Relaxed surfaces of RbTaNb12O33 (Pmmm)

Miller indices refer to the conventional cell with roughly a = 3.8 Å, b = 21.7 Å, c = 8.7 Å. A slab's termination, or an adsorbate's site, needn't be the most stable one. Unless it was free, the lattice is the bulk crystal's, which may come from another functional.

A (010) slab (24 Nb, 66 O, 2 Rb and 2 Ta atoms), relaxed in r2SCAN:
94
Lattice="7.6333 0 0 0 8.7397 0 0 0 37.5278" pbc="T T F"
Rb 0 4.37 8.248
O 1.824 2.808 9.634
O 5.81 2.808 9.634
O 1.824 5.932 9.634
O 5.81 5.932 9.634
O 1.893 0 10.023
O 5.741 0 10.023
Nb 1.901 1.686 10.934
Nb 5.732 1.686 10.934
Nb 1.901 7.053 10.934
Nb 5.732 7.053 10.934
O 3.817 1.398 11.539
O 3.817 7.342 11.539
O 0 1.386 11.576
O 0 7.354 11.576
O 1.906 2.986 12.582
O 5.727 2.986 12.582
O 1.906 5.753 12.582
O 5.727 5.753 12.582
O 1.909 0 12.803
O 5.724 0 12.803
Nb 0 0 13.282
Nb 3.817 0 13.274
Nb 1.908 4.37 13.703
Nb 5.726 4.37 13.703
O 0 4.37 14.352
O 3.817 4.37 14.351
O 0 1.403 14.493
O 3.817 1.404 14.48
O 0 7.337 14.493
O 3.817 7.336 14.48
O 1.908 2.954 15.565
O 5.725 2.954 15.565
O 1.908 5.785 15.565
O 5.725 5.785 15.565
Nb 0 2.678 16.028
Nb 3.817 2.679 16.023
Nb 0 6.062 16.028
Nb 3.817 6.061 16.023
O 0 4.37 16.959
O 3.817 4.37 16.955
O 0 1.442 17.374
O 3.817 1.44 17.366
O 0 7.297 17.374
O 3.817 7.299 17.366
Ta 0 0 18.766
O 1.908 0 18.764
Ta 3.817 0 18.762
O 5.725 0 18.764
O 0 1.44 20.162
O 3.817 1.442 20.154
O 0 7.299 20.162
O 3.817 7.297 20.154
O 0 4.37 20.573
O 3.817 4.37 20.569
Nb 0 2.679 21.505
Nb 3.817 2.678 21.5
Nb 0 6.061 21.505
Nb 3.817 6.062 21.5
O 1.908 2.954 21.963
O 5.725 2.954 21.963
O 1.908 5.785 21.963
O 5.725 5.785 21.963
O 0 1.404 23.048
O 3.817 1.403 23.035
O 0 7.336 23.048
O 3.817 7.337 23.035
O 0 4.37 23.177
O 3.817 4.37 23.175
Nb 1.909 4.37 23.824
Nb 5.724 4.37 23.824
Nb 3.817 0 24.246
Nb 0 0 24.254
O 1.907 0 24.725
O 5.726 0 24.725
O 1.91 2.986 24.945
O 5.723 2.986 24.945
O 1.91 5.753 24.945
O 5.723 5.753 24.945
O 0 1.398 25.989
O 3.817 1.386 25.952
O 0 7.342 25.989
O 3.817 7.354 25.952
Nb 1.916 1.686 26.594
Nb 5.718 1.686 26.594
Nb 1.916 7.053 26.594
Nb 5.718 7.053 26.594
O 1.924 0 27.505
O 5.709 0 27.505
O 1.993 2.808 27.894
O 5.64 2.808 27.894
O 1.993 5.932 27.894
O 5.64 5.932 27.894
Rb 3.817 4.37 29.28

A (110) slab (36 Nb, 99 O, 3 Rb and 3 Ta atoms), relaxed in r2SCAN with the first 47 atoms held:
141
Lattice="8.7397 0 0 0 21.962 0 0 0 26.6199" pbc="T T F"
O 2.954 3.481 11.709
O 5.786 3.481 11.709
O 1.394 14.863 11.779
O 7.346 14.863 11.779
Nb 4.37 5.316 12.032
Nb 0 16.559 12.079
O 0 6.203 12.189
O 2.985 6.418 12.227
O 5.754 6.418 12.227
O 4.37 17.617 12.265
O 1.403 17.748 12.288
O 7.336 17.748 12.288
Nb 1.688 8.045 12.514
Nb 7.052 8.045 12.514
Nb 2.678 19.265 12.556
Nb 6.062 19.265 12.556
O 0 8.937 12.671
O 2.835 9.309 12.737
O 5.905 9.309 12.737
O 4.37 20.181 12.718
O 1.442 20.59 12.79
O 7.298 20.59 12.79
Ta 0 0 13.032
O 1.442 1.372 13.274
O 7.298 1.372 13.274
O 4.37 1.781 13.346
O 2.835 12.653 13.327
O 5.905 12.653 13.327
O 0 13.025 13.393
Nb 2.678 2.697 13.508
Nb 6.062 2.697 13.508
Nb 1.688 13.917 13.55
Nb 7.052 13.917 13.55
O 1.403 4.214 13.776
O 7.336 4.214 13.776
O 4.37 4.345 13.799
O 2.985 15.544 13.837
O 5.754 15.544 13.837
O 0 15.759 13.875
Nb 0 5.403 13.986
Nb 4.37 16.646 14.032
O 1.394 7.099 14.285
O 7.346 7.099 14.285
O 2.954 18.481 14.356
O 5.786 18.481 14.356
Rb 4.37 10.649 14.911
O 0 21.63 14.911
O 2.953 6.864 7.933
O 5.787 6.864 7.933
O 1.34 15.682 8.048
O 7.399 15.682 8.048
O 1.526 18.482 7.953
O 7.214 18.482 7.953
O 3.056 4.08 8.053
O 5.683 4.08 8.053
O 0 9.023 8.065
O 4.37 20.551 8.08
Nb 4.37 5.654 8.238
Nb 0 16.921 8.253
O 0 6.559 8.531
O 4.37 18.209 8.597
Nb 1.667 8.22 8.67
Nb 7.072 8.22 8.67
Nb 2.696 19.683 8.692
Nb 6.043 19.683 8.692
O 2.684 9.592 8.843
O 6.056 9.592 8.843
O 1.446 21.147 8.757
O 7.293 21.147 8.757
O 1.384 1.868 9.196
O 7.355 1.868 9.196
Ta 0 0.433 9.269
Nb 2.625 3.207 9.628
Nb 6.114 3.207 9.628
O 2.822 13.306 9.587
O 5.918 13.306 9.587
O 0 13.81 9.584
O 4.37 2.384 9.696
Nb 1.731 14.602 9.784
Nb 7.009 14.602 9.784
O 4.37 5.282 10.034
O 1.414 4.672 10.088
O 7.326 4.672 10.088
O 2.958 16.202 10.095
O 5.781 16.202 10.095
O 0 16.722 10.087
Nb 0 5.843 10.21
Nb 4.37 17.285 10.25
O 1.418 7.688 10.497
O 7.322 7.688 10.497
O 2.878 19.211 10.512
O 5.862 19.211 10.512
Rb 4.37 11.159 10.738
O 0 0.2 11.026
O 2.929 2.852 15.509
O 5.811 2.852 15.509
O 1.44 14.207 15.572
O 7.3 14.207 15.572
Nb 4.37 4.699 15.818
O 2.956 5.809 15.935
O 5.784 5.809 15.935
Nb 0 16.108 15.86
O 0 5.257 15.969
O 4.37 16.667 16.018
O 1.424 17.237 15.97
O 7.315 17.237 15.97
Nb 1.73 7.354 16.315
Nb 7.009 7.354 16.315
O 0 8.166 16.432
Nb 2.634 18.737 16.424
Nb 6.105 18.737 16.424
O 4.37 19.559 16.386
O 2.82 8.67 16.61
O 5.92 8.67 16.61
O 1.449 20.063 16.731
O 7.291 20.063 16.731
O 1.526 0.914 17.087
O 7.213 0.914 17.087
Ta 0 21.478 17.097
Nb 2.681 2.309 17.323
Nb 6.058 2.309 17.323
O 2.668 12.308 17.378
O 6.072 12.308 17.378
Nb 1.67 13.735 17.416
Nb 7.069 13.735 17.416
O 4.37 3.857 17.476
O 0 15.354 17.532
Nb 0 4.998 17.788
Nb 4.37 16.334 17.829
O 4.37 1.464 17.891
O 1.326 6.324 18.001
O 7.414 6.324 18.001
O 3.058 17.821 18.028
O 5.682 17.821 18.028
O 1.476 3.543 18.063
O 7.263 3.543 18.063
O 0 12.945 18.06
O 2.947 15.052 18.13
O 5.792 15.052 18.13
Rb 4.37 10.275 18.402
O 0 21.294 18.815

A (031) slab (24 Nb, 66 O, 2 Rb and 2 Ta atoms), relaxed in r2SCAN with the first 38 atoms held:
94
Lattice="3.8166 0 0 0 33.9882 0 0 0 28.5992" pbc="T T F"
O 0 7.584 12.142
O 1.908 9.449 12.107
Nb 1.908 26.791 12.112
O 0 3.509 12.406
O 0 26.167 12.406
O 1.908 24.298 12.481
O 1.908 5.391 12.625
Nb 1.908 7.171 12.643
O 1.908 1.46 12.698
O 1.908 20.261 12.734
Nb 0 23.996 12.848
O 0 18.284 12.904
O 0 22.145 12.887
Nb 1.908 3.338 13.074
Nb 0 20.181 13.263
O 0 13.988 13.511
O 1.908 30.86 13.805
O 0 9.957 13.927
O 1.908 26.74 14.212
O 1.908 7.527 14.387
O 0 24.309 14.673
O 1.908 3.407 14.794
O 0 20.279 15.088
Nb 0 14.085 15.336
Nb 1.908 30.928 15.525
O 0 12.122 15.712
O 0 15.983 15.695
Nb 0 10.271 15.752
O 1.908 14.006 15.866
O 1.908 32.806 15.901
Nb 1.908 27.096 15.957
O 1.908 28.876 15.974
O 1.908 9.969 16.118
O 0 8.1 16.193
O 0 30.758 16.193
Nb 1.908 7.476 16.487
O 1.908 24.818 16.493
O 0 26.683 16.457
O 0 7.386 7.956
O 0 3.002 8.18
O 1.908 24.158 8.23
O 1.908 19.887 8.461
Nb 0 7.173 9.633
Nb 0 3.377 9.834
O 0 5.257 9.886
Nb 1.908 24.179 9.922
O 0 9.329 10.129
Nb 1.908 20.293 10.112
O 1.908 22.067 10.233
O 1.908 7.282 10.324
O 0 1.139 10.436
O 1.908 2.947 10.376
O 1.908 26.064 10.356
O 0 23.972 10.637
O 1.908 17.88 10.69
O 0 19.741 10.769
Nb 1.908 0.784 10.97
O 1.908 33.029 11.055
O 1.908 13.85 11.222
Nb 0 17.63 11.184
O 0 15.811 11.267
O 0 11.876 11.616
Ta 0 13.701 11.642
Rb 0 30.776 11.689
Nb 0 9.821 11.826
O 1.908 28.501 11.822
O 1.908 5.766 16.777
Nb 0 24.446 16.773
Rb 0 3.49 16.91
Ta 0 20.566 16.957
O 0 22.391 16.983
O 0 18.455 17.332
Nb 0 16.636 17.416
O 1.908 20.417 17.377
O 1.908 1.238 17.544
Nb 1.908 33.483 17.629
O 0 14.525 17.831
O 1.908 16.387 17.909
O 0 10.295 17.962
O 1.908 8.203 18.244
O 1.908 31.32 18.223
O 0 33.127 18.163
O 1.908 26.985 18.275
O 1.908 12.2 18.367
Nb 1.908 13.974 18.488
O 0 24.938 18.47
Nb 1.908 10.088 18.678
O 0 29.01 18.714
Nb 0 30.889 18.765
Nb 0 27.094 18.966
O 1.908 14.38 20.138
O 1.908 10.109 20.369
O 0 31.265 20.419
O 0 26.881 20.644

A (101) slab (36 Nb, 99 O, 3 Rb and 3 Ta atoms), relaxed in r2SCAN with the first 51 atoms held:
141
Lattice="9.5367 0 0 0 21.6278 0 0 0 27.5276" pbc="T T F"
Nb 2.454 2.739 11.905
Nb 7.226 7.833 11.907
Nb 7.226 13.795 11.907
Nb 2.454 18.889 11.905
O 8.773 0 12.582
O 4.005 1.809 12.582
O 4.005 4.412 12.582
O 8.773 5.962 12.582
O 8.773 8.738 12.582
Rb 4.005 10.814 12.582
O 8.773 12.89 12.582
O 8.773 15.666 12.582
O 4.005 17.216 12.582
O 4.005 19.819 12.582
Nb 5.555 2.739 13.259
Nb 0.783 7.833 13.258
Nb 0.783 13.795 13.258
Nb 5.555 18.889 13.259
O 1.834 9.116 13.717
O 1.834 12.512 13.717
O 6.688 1.393 13.754
O 1.943 3.198 13.764
O 6.723 4.279 13.77
O 1.972 6.18 13.777
O 6.732 7.209 13.773
O 6.732 14.419 13.773
O 1.972 15.448 13.777
O 6.723 17.349 13.77
O 1.943 18.43 13.764
O 6.688 20.234 13.754
Ta 8.009 0 14.331
Nb 3.241 5.061 14.331
Nb 8.009 5.487 14.331
Nb 8.009 16.141 14.331
Nb 3.241 16.567 14.331
O 9.331 1.393 14.908
O 4.539 3.198 14.898
O 9.295 4.279 14.893
O 4.51 6.18 14.885
O 9.287 7.209 14.889
O 4.647 9.116 14.945
O 4.647 12.512 14.945
O 9.287 14.419 14.889
O 4.51 15.448 14.885
O 9.295 17.349 14.893
O 4.539 18.43 14.898
O 9.331 20.234 14.908
Nb 0.927 2.739 15.403
Nb 5.699 7.833 15.404
Nb 5.699 13.795 15.404
Nb 0.927 18.889 15.403
O 8.37 7.522 7.078
O 8.377 14.067 7.08
O 6.331 18.659 8.422
Nb 9.268 7.519 8.542
Nb 9.268 14.102 8.547
O 1.368 8.544 8.568
O 1.358 13.073 8.592
O 0.854 0.007 9.045
O 0.716 5.969 9.037
O 0.729 15.648 9.04
O 5.771 4.043 9.078
Rb 5.473 10.824 9.329
O 3.645 6.162 9.701
O 3.654 15.492 9.785
O 8.062 1.437 9.929
Nb 7.178 3.019 9.901
Nb 2.542 7.697 9.869
Nb 2.519 13.955 9.89
Nb 7.229 18.817 9.88
O 8.462 4.307 10.105
O 8.357 17.28 10.069
O 8.123 20.39 10.117
O 8.268 7.395 10.172
O 8.259 14.248 10.175
O 3.552 9.02 10.322
O 3.43 3.377 10.389
O 3.529 12.634 10.353
O 3.454 18.225 10.37
Ta 0.064 0.042 10.585
Nb 4.757 4.851 10.588
Nb 0.125 5.545 10.903
Nb 0.043 16.142 10.86
Nb 4.657 16.744 10.856
O 5.977 6.111 11.219
O 1.192 1.548 11.331
O 1.348 7.285 11.315
O 1.341 14.357 11.33
O 5.981 15.501 11.256
O 5.981 18.331 11.284
O 1.291 20.172 11.35
O 6.171 3.2 11.416
O 6.223 9.154 11.431
O 6.219 12.478 11.427
O 1.288 17.25 11.436
O 1.338 4.432 11.473
O 2.4 1.831 16.081
O 2.432 4.438 16.107
O 7.197 5.793 16.069
O 7.281 8.548 16.124
O 7.28 13.078 16.122
O 7.194 15.836 16.066
O 2.441 17.166 16.082
O 2.407 19.78 16.082
O 7.313 21.62 16.227
Rb 2.315 10.791 16.312
Nb 4.012 2.776 16.928
Nb 8.873 7.596 16.925
Nb 8.878 14.024 16.918
Nb 4.02 18.853 16.944
O 9.453 3.049 17.109
O 9.466 18.571 17.111
O 5.148 7.163 17.238
O 5.146 14.466 17.234
O 5.125 4.287 17.303
O 0.384 12.727 17.34
O 5.125 17.335 17.293
O 0.42 5.98 17.368
O 0.378 8.893 17.352
O 0.423 15.643 17.365
O 5.174 1.362 17.52
O 5.17 20.253 17.538
Nb 6.289 5.798 17.728
Nb 6.293 15.826 17.73
Ta 6.56 0.008 17.863
Nb 1.696 4.814 18.15
Nb 1.683 16.807 18.166
O 2.914 3.132 18.322
O 7.642 14.635 18.35
O 2.909 18.48 18.323
O 7.64 6.99 18.356
Nb 8.55 3.073 18.711
Nb 8.544 18.555 18.708
O 7.652 1.359 18.823
O 7.251 4.324 18.835
O 7.245 17.302 18.831
O 7.652 20.257 18.825
O 2.745 5.877 18.961
O 2.725 15.744 18.986
O 0.478 3.846 19.541
O 0.471 17.774 19.545

A (011) slab (48 Nb, 132 O, 4 Rb and 4 Ta atoms), relaxed in r2SCAN with the first 92 atoms held:
188
Lattice="7.6333 0 0 0 23.3269 0 0 0 32.1061" pbc="T T F"
O 0 13.891 12.246
O 3.817 13.891 12.246
O 1.908 18.194 12.189
O 5.725 18.194 12.189
O 1.908 1.859 12.418
O 5.725 1.859 12.418
O 0 6.162 12.362
O 3.817 6.162 12.362
Nb 0 1.536 12.846
Nb 3.817 1.536 12.846
Nb 1.908 13.423 12.751
Nb 5.725 13.423 12.751
O 0 20.013 12.981
O 3.817 20.013 12.981
O 1.908 8.101 13.081
O 5.725 8.101 13.081
O 1.908 15.441 13.335
O 5.725 15.441 13.335
O 0 3.441 13.451
O 3.817 3.441 13.451
O 0 17.599 13.957
O 3.817 17.599 13.957
O 1.908 5.528 14.121
O 5.725 5.528 14.121
Nb 1.908 16.997 14.2
Nb 5.725 16.997 14.2
Nb 0 5.087 14.299
Nb 3.817 5.087 14.299
O 1.908 12.663 14.296
O 5.725 12.663 14.296
O 0 0.752 14.496
O 3.817 0.752 14.496
O 1.908 19.255 14.815
O 5.725 19.255 14.815
O 0 7.206 14.947
O 3.817 7.206 14.947
Nb 0 19.784 14.898
Nb 3.817 19.784 14.898
Nb 1.908 7.894 14.985
Nb 5.725 7.894 14.985
O 0 21.495 15.54
O 3.817 21.495 15.54
O 1.908 9.514 15.568
O 5.725 9.514 15.568
O 1.908 16.478 15.903
O 5.725 16.478 15.903
O 0 4.493 16.053
O 3.817 4.493 16.053
Ta 0 0 16.355
O 1.908 0 16.355
Ta 3.817 0 16.355
O 5.725 0 16.355
Rb 0 11.663 16.355
Rb 3.817 11.663 16.355
O 0 18.834 16.657
O 3.817 18.834 16.657
O 1.908 6.849 16.808
O 5.725 6.849 16.808
O 1.908 13.813 17.142
O 5.725 13.813 17.142
O 0 1.832 17.17
O 3.817 1.832 17.17
Nb 1.908 15.432 17.725
Nb 5.725 15.432 17.725
Nb 0 3.543 17.812
Nb 3.817 3.543 17.812
O 0 16.121 17.764
O 3.817 16.121 17.764
O 1.908 4.072 17.895
O 5.725 4.072 17.895
O 0 22.575 18.214
O 3.817 22.575 18.214
O 1.908 10.664 18.414
O 5.725 10.664 18.414
Nb 0 18.24 18.411
Nb 3.817 18.24 18.411
Nb 1.908 6.33 18.51
Nb 5.725 6.33 18.51
O 1.908 17.799 18.589
O 5.725 17.799 18.589
O 0 5.728 18.754
O 3.817 5.728 18.754
O 0 19.886 19.259
O 3.817 19.886 19.259
O 1.908 7.886 19.375
O 5.725 7.886 19.375
O 1.908 15.225 19.629
O 5.725 15.225 19.629
O 0 3.314 19.729
O 3.817 3.314 19.729
Nb 0 21.791 19.864
Nb 3.817 21.791 19.864
O 1.911 20.147 8.105
O 5.723 20.147 8.105
O 0 22.384 8.059
O 3.817 15.756 8.477
O 1.961 3.544 8.59
O 5.672 3.544 8.59
O 0 15.817 8.554
Ta 3.817 20.248 8.567
O 1.905 10.824 8.747
O 5.729 10.824 8.747
Ta 0 20.557 8.664
Rb 0 8.745 8.896
Rb 3.817 8.751 8.91
O 3.817 22.029 8.918
O 0 12.937 9.378
O 3.817 12.931 9.374
O 1.899 0.71 9.561
O 5.734 0.71 9.561
Nb 1.905 12.33 9.655
Nb 5.729 12.33 9.655
Nb 0 0.122 9.765
Nb 3.817 0.365 9.919
O 0 19.104 9.994
Nb 0 15.13 10.12
Nb 3.817 15.11 10.061
Nb 1.873 3.091 10.236
Nb 5.76 3.091 10.236
O 3.817 19.451 10.184
O 1.906 7.419 10.332
O 5.727 7.419 10.332
O 1.914 14.469 10.274
O 5.72 14.469 10.274
O 0 21.528 10.252
O 0 2.33 10.423
O 3.817 2.327 10.518
O 3.817 16.698 11.078
O 1.891 4.647 11.15
O 5.742 4.647 11.15
O 0 16.628 11.235
O 1.907 11.876 11.426
O 5.726 11.876 11.426
O 0 0.045 11.648
O 3.817 23.175 11.624
Nb 0 18.511 11.782
Nb 1.907 6.608 11.89
Nb 5.726 6.608 11.89
Nb 3.817 18.465 11.902
Nb 1.976 9.863 19.933
Nb 5.657 9.863 19.933
O 1.908 21.527 20.214
O 5.725 21.527 20.214
O 0 17.168 20.292
O 3.817 17.169 20.29
O 3.817 9.561 20.376
O 1.889 5.247 20.496
O 5.744 5.247 20.496
O 0 9.342 20.54
Nb 1.908 16.751 20.911
Nb 5.725 16.751 20.911
O 0 0.05 20.983
O 3.817 0.049 20.98
Nb 0 4.754 21.044
Nb 3.817 4.824 21.055
O 1.826 11.293 21.249
O 5.807 11.293 21.249
O 1.908 18.657 21.544
O 5.725 18.657 21.544
O 3.817 6.765 21.719
O 0 6.718 21.91
O 3.817 20.872 22.048
O 0 20.872 22.052
Nb 0 8.445 22.245
O 1.91 15.924 22.398
O 5.723 15.924 22.398
O 0 3.936 22.522
O 3.817 4.002 22.529
Nb 1.909 20.262 22.475
Nb 5.724 20.262 22.475
O 1.863 8.756 22.638
O 5.77 8.756 22.638
Nb 3.817 8.153 22.906
Nb 0 23.111 22.86
Nb 3.817 23.115 22.858
Nb 1.913 11.064 23.123
Nb 5.721 11.064 23.123
O 1.909 22.454 23.093
O 5.724 22.454 23.093
O 0 10.369 23.397
O 3.817 10.384 23.356
O 3.817 1.285 23.639
O 0 1.275 23.652
O 1.91 12.566 23.888
O 5.723 12.566 23.888
O 1.91 19.774 24.105
O 5.723 19.774 24.105
O 3.817 7.491 24.468

A (111) slab (36 Nb, 99 O, 3 Rb and 3 Ta atoms), relaxed in r2SCAN with the first 56 atoms held:
141
Lattice="9.5367 0 0 1.5274 21.9088 0 0 0 27.2515" pbc="T T F"
Nb 2.31 13.79 11.524
O 1.286 4.134 11.618
O 3.362 12.449 11.772
O 5.532 19.844 11.818
Nb 2.454 2.533 11.876
O 6.037 6.012 11.914
O 1.278 7.028 12.082
O 8.259 14.323 12.132
O 10.3 21.63 12.107
O 3.5 15.338 12.3
Nb 7.082 18.818 12.338
O 4.005 1.506 12.396
O 6.175 8.901 12.442
O 8.251 17.216 12.596
Nb 7.226 7.561 12.691
O 4.005 4.076 12.812
O 3.47 18.284 12.763
O 6.175 12.253 12.985
Nb 9.537 15.934 12.958
Nb 4.768 16.354 13.026
O 8.215 20.067 13.041
O 8.773 5.607 13.059
Nb 5.555 2.317 13.213
O 1.278 14.145 13.233
O 6.037 15.161 13.394
O 6.688 0.909 13.486
O 8.773 8.347 13.502
Nb 7.226 13.447 13.643
O 1.286 17.037 13.705
O 1.943 2.689 13.785
Rb 4.005 10.396 13.834
Ta 9.537 21.35 13.834
O 6.066 18.103 13.883
O 6.723 3.755 13.962
Nb 0.783 7.345 14.024
O 8.773 12.445 14.165
O 10.858 19.883 14.181
O 1.972 5.631 14.273
O 6.732 6.647 14.434
Nb 2.454 18.475 14.454
O 9.331 0.725 14.626
Nb 3.241 4.438 14.642
O 8.773 15.186 14.608
Nb 8.009 4.858 14.71
O 1.834 8.539 14.683
O 4.539 2.508 14.904
O 4.005 16.716 14.856
Nb 10.32 13.231 14.976
O 9.295 3.576 15.071
O 1.834 11.891 15.225
Nb 0.927 1.974 15.329
O 4.005 19.286 15.271
O 4.51 5.454 15.367
O 9.287 6.469 15.535
O 6.732 13.764 15.585
O 8.773 21.071 15.56
O 8.465 7.873 7.833
O 7.529 18.409 8.06
O 5.268 16.29 8.293
O 9.89 15.096 8.747
O 10.277 17.824 8.707
Nb 8.98 19.034 9.021
Nb 9.292 7.761 9.328
Nb 6.305 17.208 9.281
O 9.866 20.773 9.269
O 5.797 4.293 9.365
O 5.079 18.888 9.388
O 7.648 13.025 9.465
O 0.764 6.162 9.615
O 1.405 8.753 9.557
Nb 1.722 16.17 9.557
O 8.172 1.539 9.718
O 2.866 14.741 9.815
Nb 7.194 3.107 9.936
O 7.571 15.928 9.863
Nb 8.677 14.269 10.085
O 2.871 17.594 10.207
O 8.441 4.377 10.293
O 3.7 6.255 10.375
Rb 5.578 11.329 10.443
O 3.489 3.397 10.536
O 2.811 20.543 10.52
Ta 10.997 21.86 10.456
O 8.064 18.777 10.585
Nb 2.524 7.729 10.748
O 10.276 13.186 10.677
O 1.235 1.377 10.943
O 8.259 7.348 10.887
Nb 4.023 19.006 10.863
Nb 4.819 4.867 11.029
O 10.349 15.894 11.175
Nb 9.651 5.427 11.346
O 5.549 17.266 11.349
O 6.251 3.042 11.485
O 3.483 8.947 11.461
O 2.4 0.99 15.862
O 4.723 8.477 15.901
O 2.042 14.848 15.872
Nb 5.563 18.357 15.867
O 6.756 16.651 16.014
Nb 5.713 7.061 16.16
O 4.512 11.936 16.171
O 2.436 3.579 16.269
O 2.021 17.65 16.279
Nb 7.984 15.445 16.406
O 7.2 4.928 16.481
Nb 3.349 16.003 16.501
O 6.704 19.531 16.546
O 9.326 13.423 16.748
Nb 3.997 1.854 16.823
O 7.3 7.66 16.924
Nb 5.507 13.104 16.929
O 5.195 0.481 17.082
O 9.547 2.112 17.083
O 4.545 17.42 17.215
O 4.381 14.616 17.314
O 9.222 16.434 17.345
O 5.092 3.343 17.446
Rb 2.512 9.369 17.351
Nb 8.884 6.56 17.61
Ta 7.996 20.955 17.649
O 0.447 4.935 17.784
O 5.15 6.173 17.846
Nb 10.329 17.955 17.77
O 9.478 19.556 17.77
Nb 6.266 4.69 18.113
O 6.624 12.026 18.082
O 7.303 14.616 18.065
O 9.904 7.823 18.218
O 2.915 1.992 18.293
Nb 8.282 12.99 18.313
Nb 1.747 3.662 18.395
O 7.783 0.287 18.517
Nb 8.594 1.96 18.667
O 7.636 5.824 18.906
O 7.245 3.15 18.989
O 7.169 20.401 19.055
O 1.729 17.575 19.16
O 2.806 4.625 19.318
O 0.523 2.577 19.633
O 9.114 12.801 19.791

A (120) slab (36 Nb, 99 O, 3 Rb and 3 Ta atoms), relaxed in r2SCAN with the first 56 atoms held:
141
Lattice="8.7397 0 0 0 22.9353 0 0 0 27.8967" pbc="T T F"
O 1.403 4.035 11.773
O 7.336 4.035 11.773
O 4.37 4.161 11.818
Nb 0 16.491 12.122
O 0 22.3 12.149
Nb 0 5.174 12.175
O 4.37 17.505 12.48
O 1.403 17.63 12.524
O 7.336 17.63 12.524
O 1.394 6.798 12.749
O 7.346 6.798 12.749
O 2.835 12.434 12.714
O 5.905 12.434 12.714
O 0 12.79 12.84
Nb 2.678 19.082 13.037
Nb 6.062 19.082 13.037
Nb 1.688 13.644 13.141
Nb 7.052 13.644 13.141
O 2.954 2.381 13.213
O 5.786 2.381 13.213
O 4.37 19.96 13.346
O 1.442 20.351 13.485
O 7.298 20.351 13.485
O 2.985 15.202 13.691
O 5.754 15.202 13.691
Nb 4.37 4.138 13.833
O 0 15.408 13.764
Rb 4.37 10.197 13.948
Ta 0 21.665 13.948
O 0 4.987 14.133
Nb 4.37 16.257 14.063
O 2.985 5.193 14.206
O 5.754 5.193 14.206
O 1.442 0.044 14.412
O 7.298 0.044 14.412
O 4.37 0.435 14.55
O 2.954 18.014 14.683
O 5.786 18.014 14.683
Nb 1.688 6.751 14.756
Nb 7.052 6.751 14.756
Nb 2.678 1.313 14.86
Nb 6.062 1.313 14.86
O 0 7.605 15.057
O 1.394 13.597 15.148
O 7.346 13.597 15.148
O 2.835 7.961 15.183
O 5.905 7.961 15.183
O 1.403 2.764 15.372
O 7.336 2.764 15.372
O 4.37 2.89 15.417
Nb 0 15.221 15.721
O 0 21.03 15.748
Nb 0 3.904 15.775
O 4.37 16.234 16.079
O 1.403 16.36 16.123
O 7.336 16.36 16.123
O 1.343 16.361 7.997
O 7.397 16.361 7.997
Nb 0 17.54 8.423
O 1.515 19.155 8.397
O 7.224 19.155 8.397
O 4.37 21.148 8.894
O 4.37 18.745 8.967
O 2.808 13.701 9.122
O 5.931 13.701 9.122
O 0 14.246 9.138
Nb 2.684 20.205 9.34
Nb 6.056 20.205 9.34
Nb 1.73 14.974 9.517
Nb 7.009 14.974 9.517
O 3.041 3.691 9.684
O 5.698 3.691 9.684
O 1.439 21.636 9.719
O 7.301 21.636 9.719
O 2.964 16.487 10.091
O 5.776 16.487 10.091
Nb 4.37 5.104 10.185
O 2.969 6.415 10.171
O 5.771 6.415 10.171
O 0 17.006 10.186
Rb 4.37 11.542 10.376
Nb 4.37 17.546 10.424
Ta 0 22.807 10.432
O 1.377 1.303 10.576
O 7.362 1.303 10.576
O 0 6.159 10.592
O 0 8.605 10.609
O 4.37 1.722 10.978
Nb 1.662 7.657 11.032
Nb 7.078 7.657 11.032
O 2.878 19.372 11.016
O 5.862 19.372 11.016
Nb 2.635 2.581 11.165
Nb 6.104 2.581 11.165
O 2.686 9.019 11.35
O 6.054 9.019 11.35
O 1.371 14.861 11.501
O 7.369 14.861 11.501
O 1.37 5.556 16.346
O 7.37 5.556 16.346
O 2.657 11.359 16.475
O 6.083 11.359 16.475
O 2.923 1.116 16.836
O 5.816 1.116 16.836
Nb 2.634 17.812 16.767
Nb 6.106 17.812 16.767
Nb 1.669 12.726 16.886
Nb 7.071 12.726 16.886
O 4.37 18.659 16.941
O 1.441 19.081 17.25
O 7.299 19.081 17.25
O 0 14.233 17.285
O 0 11.798 17.352
Nb 4.37 2.896 17.482
Rb 4.37 8.839 17.58
O 0 3.442 17.689
O 2.954 3.978 17.746
O 5.786 3.978 17.746
O 2.97 13.923 17.734
O 5.769 13.923 17.734
Nb 4.37 15.299 17.737
Ta 0 20.45 17.847
O 1.532 21.832 18.071
O 7.208 21.832 18.071
O 3.043 16.639 18.243
O 5.696 16.639 18.243
Nb 1.733 5.446 18.389
Nb 7.007 5.446 18.389
Nb 2.67 0.251 18.536
Nb 6.07 0.251 18.536
O 0 6.214 18.662
O 2.807 6.722 18.793
O 5.932 6.722 18.793
O 4.37 1.777 18.951
O 4.37 22.283 18.962
O 1.477 1.344 19.457
O 7.262 1.344 19.457
Nb 0 2.872 19.456
O 0 19.99 19.512
O 1.331 4.106 19.878
O 7.408 4.106 19.878
